Relaxed surfaces of Li2HgGeTe4 (I-42m)

Miller indices refer to the conventional cell with roughly a = 6.3 Å, c = 12.7 Å. A slab's termination, or an adsorbate's site, needn't be the most stable one. Unless it was free, the lattice is the bulk crystal's, which may come from another functional.

A (001) slab (3 Ge, 3 Hg, 6 Li and 12 Te atoms), relaxed in r2SCAN+rVV10:
24
Lattice="6.2454 0 0 0 6.2454 0 0 0 33.0326" pbc="T T F"
Te 1.762 1.668 8.54
Te 4.479 4.558 8.54
Li 6.244 3.114 9.992
Hg 6.243 6.237 9.979
Ge 3.121 3.113 10.192
Te 4.604 1.663 11.805
Te 1.638 4.565 11.805
Li 0 3.113 13.413
Li 3.122 6.235 13.354
Te 1.452 1.431 14.922
Te 4.789 4.789 14.923
Hg 3.119 3.11 16.515
Ge 6.242 6.233 16.517
Te 4.789 1.433 18.11
Te 1.453 4.79 18.11
Li 0.002 3.108 19.621
Li 3.123 6.233 19.68
Te 1.636 1.654 21.23
Te 4.603 4.556 21.227
Ge 3.12 3.106 22.842
Li 6.242 3.106 23.042
Hg 6.238 6.227 23.053
Te 4.478 1.662 24.495
Te 1.761 4.552 24.492

A (211) slab (4 Ge, 4 Hg, 8 Li and 16 Te atoms), relaxed in r2SCAN+rVV10 with the first 12 atoms held:
32
Lattice="7.6589 0 0 0.0198 11.6905 0 0 0 26.0431" pbc="T T F"
Te 3.81 1.716 10.92
Li 1.283 2.507 11.417
Te 2.503 9.325 11.814
Ge 0.02 10.022 12.098
Te 1.263 4.935 12.582
Li 6.396 5.847 12.78
Te 0.123 0.731 13.077
Hg 5.113 1.673 13.461
Te 6.376 8.398 13.646
Li 3.849 9.188 14.143
Te 5.049 4.316 14.54
Ge 2.566 5.013 14.824
Te 4.321 3.083 6.898
Li 1.761 3.618 7.021
Te 0.809 5.751 8.462
Li 6.478 7.514 9.094
Te 7.617 3.196 9.162
Ge 4.922 3.474 9.296
Te 6.753 10.121 9.705
Li 4.188 10.845 10.153
Te 4.921 5.829 10.424
Hg 2.276 6.778 10.706
Te 3.968 11.632 15.336
Li 1.313 0.625 15.5
Hg 0.506 8.789 15.796
Te 2.828 7.277 16.039
Te 1.11 3.35 16.256
Li 6.064 3.393 16.931
Te 0.198 10.883 17.513
Hg 3.1 2.406 17.743
Ge 5.171 10.98 17.722
Te 5.309 1.75 18.992

A (112) slab (3 Ge, 3 Hg, 6 Li and 12 Te atoms), relaxed in r2SCAN+rVV10 with the first 12 atoms held:
24
Lattice="7.6589 0 0 0 8.8323 0 0 0 24.9872" pbc="T T F"
Te 2.63 0 10.474
Te 6.415 2.047 10.641
Te 6.415 6.786 10.641
Te 2.443 4.416 10.738
Hg 2.566 0 13.33
Li 6.396 2.208 13.33
Ge 2.566 4.416 13.33
Li 6.396 6.624 13.33
Te 0.083 4.416 14.082
Te 3.869 2.37 14.249
Te 3.869 6.463 14.249
Te 7.556 0 14.346
Te 4.985 0 7.088
Ge 5.053 0 9.506
Li 1.302 2.161 9.664
Li 1.302 6.671 9.664
Hg 5.161 4.416 10.372
Ge 7.441 0 16.944
Li 3.431 1.896 16.888
Hg 0.571 4.416 16.851
Li 3.431 6.936 16.888
Te 5.057 0 17.848
Te 1.003 2.011 18.142
Te 1.003 6.821 18.142

A (323) slab (7 Ge, 7 Hg, 14 Li and 28 Te atoms), relaxed in r2SCAN+rVV10 with the first 21 atoms held:
56
Lattice="11.6906 0 0 -5.0307 13.0509 0 0 0 25.1004" pbc="T T F"
Te 4.312 3.924 10.57
Li 0.828 7.802 10.729
Te -0.08 5.289 11.064
Hg -3.349 9.193 11.129
Te 7.404 6.501 11.312
Li 4.164 10.583 11.529
Te 3.378 8.007 11.571
Ge -0.013 11.973 11.929
Te -0.706 9.484 12.17
Li 0.841 0.312 12.329
Hg 8.354 1.703 12.729
Te 6.592 10.849 12.664
Te 2.387 12.061 12.911
Li 4.177 3.093 13.129
Te 3.391 0.517 13.171
Ge 0 4.483 13.529
Te -0.693 1.994 13.77
Li 7.514 5.873 13.929
Te 6.605 3.359 14.264
Hg 3.336 7.263 14.329
Te 2.4 4.571 14.511
Te -2.18 5.764 7.107
Te 4.575 6.939 7.796
Ge -1.403 7.96 7.792
Li 5.867 9.251 7.799
Te 1.174 8.095 7.933
Ge 10.023 1.003 8.292
Te -3.182 9.775 8.3
Li -2.398 12.311 8.571
Hg 1.988 10.625 8.685
Te 4.604 11.409 8.944
Li 6 2.204 9.332
Te 0.107 12.651 9.419
Te 0.73 0.826 9.613
Li 9.148 5.037 9.762
Te 8.532 2.417 10.009
Hg 1.653 3.333 10.135
Ge 4.968 6.459 10.242
Te -1.501 6.324 14.616
Li -0.134 8.856 14.871
Ge 6.939 9.892 15.087
Te 6.101 7.466 15.539
Li 2.314 11.435 15.611
Hg -1.725 12.458 15.843
Te -2.418 9.776 16.156
Te 2.151 8.817 16.323
Li 10.38 1.361 16.362
Li 2.364 2.623 16.458
Hg 9.299 4.66 16.482
Ge 6.187 2.527 16.716
Te 5.639 11.571 16.716
Te 5.713 0.03 17.163
Li 3.948 6.842 17.2
Te 1.003 0.253 17.544
Te 4.388 3.963 17.801
Te 8.487 2.701 18.042

A (110) slab (6 Ge, 6 Hg, 12 Li and 24 Te atoms), relaxed in r2SCAN+rVV10 with the first 16 atoms held:
48
Lattice="7.6589 0 0 -2.5265 14.4325 0 0 0 25.4619" pbc="T T F"
Te 1.303 0.919 11.546
Te 3.869 8.136 11.546
Li 3.829 0 11.708
Li 1.283 3.608 11.708
Li -1.263 7.216 11.708
Li 3.849 10.824 11.708
Te 6.415 4.528 11.869
Te 1.323 11.744 11.869
Hg 0 0 13.916
Te 4.99 1.017 13.916
Ge 5.113 3.608 13.916
Te 2.63 4.361 13.916
Hg 2.566 7.216 13.916
Te -0.103 8.233 13.916
Ge 0.02 10.824 13.916
Te 5.196 11.577 13.916
Te 5.712 4.12 6.882
Te 1.321 0.866 7.293
Te 3.657 8.087 7.321
Li 6.052 6.786 7.423
Li 3.908 2.057 7.517
Li 0.497 3.416 7.65
Te 1.869 12.618 7.609
Li 3.817 10.736 7.718
Te 5.239 0.219 9.276
Hg 0.463 10.88 9.289
Ge 2.513 7.296 9.446
Te 0.041 8.101 9.364
Ge -2.24 14.298 9.384
Hg 5.076 4.272 9.496
Te 2.225 4.7 9.46
Te 5.411 11.727 9.567
Te 6.45 4.543 15.927
Te 1.403 11.798 15.889
Li 3.768 0.112 16.243
Li 1.328 3.447 16.19
Te 1.16 0.783 16.334
Li -1.185 7.264 16.275
Te 3.901 8.209 16.267
Li 3.989 11.003 16.365
Hg 4.834 3.139 17.736
Hg -0.488 11.129 17.722
Ge 2.228 7.03 17.753
Te 2.47 4.65 18.519
Te 5.033 0.607 18.635
Te 0.17 8.164 18.558
Ge 0.086 0.178 18.745
Te 4.856 11.854 18.82

A (110) slab (3 Ge, 3 Hg, 6 Li and 12 Te atoms), relaxed in r2SCAN+rVV10:
24
Lattice="7.6589 0 0 -2.5662 7.2162 0 0 0 27.5085" pbc="T T F"
Li -1.013 3.897 7.305
Te 1.383 4.977 7.344
Te 2.633 1.03 8.861
Ge 2.349 3.643 9.264
Te 4.945 4.26 9.329
Hg -2.163 6.972 9.827
Li 1.095 7.21 11.286
Te 1.203 4.485 11.439
Li 6.354 3.542 11.539
Te 6.283 0.831 11.713
Te 2.431 0.609 13.754
Hg 2.45 3.47 13.754
Te 5.138 4.516 13.754
Ge 5.014 7.103 13.754
Te 6.283 0.831 15.796
Li 6.354 3.542 15.97
Te 1.203 4.485 16.07
Li 1.095 7.21 16.222
Hg -2.163 6.972 17.682
Ge 2.349 3.643 18.244
Te 4.945 4.26 18.18
Te 2.633 1.03 18.648
Li -1.013 3.897 20.203
Te 1.383 4.977 20.164

A (321) slab (6 Ge, 6 Hg, 12 Li and 24 Te atoms), relaxed in r2SCAN+rVV10 with the first 21 atoms held:
48
Lattice="7.6589 0 0 2.586 18.5732 0 0 0 25.9034" pbc="T T F"
Te 2.503 9.783 10.873
Te 3.81 2.125 11.106
Ge 7.679 10.514 11.052
Li 1.283 2.98 11.481
Te 7.801 13.031 11.668
Hg 5.132 14.019 11.91
Te 1.263 5.553 12.277
Li 6.396 6.484 12.339
Te 5.069 16.792 12.589
Te 6.376 9.134 12.822
Ge 2.586 17.523 12.768
Li 3.849 9.989 13.197
Te 7.782 1.467 13.384
Hg 5.113 2.455 13.626
Te 3.83 12.562 13.993
Li 8.962 13.494 14.055
Te 5.049 5.228 14.305
Ge 2.566 5.959 14.484
Te 8.942 16.144 14.537
Li 6.416 16.998 14.913
Te 2.689 8.476 15.1
Li 1.756 3.394 6.949
Te 4.312 2.817 6.973
Te 0.853 5.714 8.099
Li 6.512 7.533 8.405
Te 6.648 10.179 8.753
Te 7.626 3.292 9.145
Li 4.189 11.28 9.21
Ge 4.939 3.624 9.255
Te 4.173 13.884 9.359
Te 4.945 6.124 9.988
Li 9.411 14.62 10.026
Hg 2.306 7.097 10.172
Te 9.181 17.316 10.474
Li 6.58 18.02 10.616
Hg 8.006 9.867 14.867
Li 1.515 1.973 15.724
Ge 5.457 13.285 15.745
Te 4.029 0.996 15.835
Li 6.337 2.747 16.306
Te 1.104 4.774 16.328
Te 7.677 12.209 16.314
Hg 3.019 16.96 16.516
Te 5.346 15.414 17.064
Hg 3.308 4.048 17.645
Te 0.252 0.721 17.893
Ge 5.214 0.806 18.333
Te 5.539 3.465 18.907
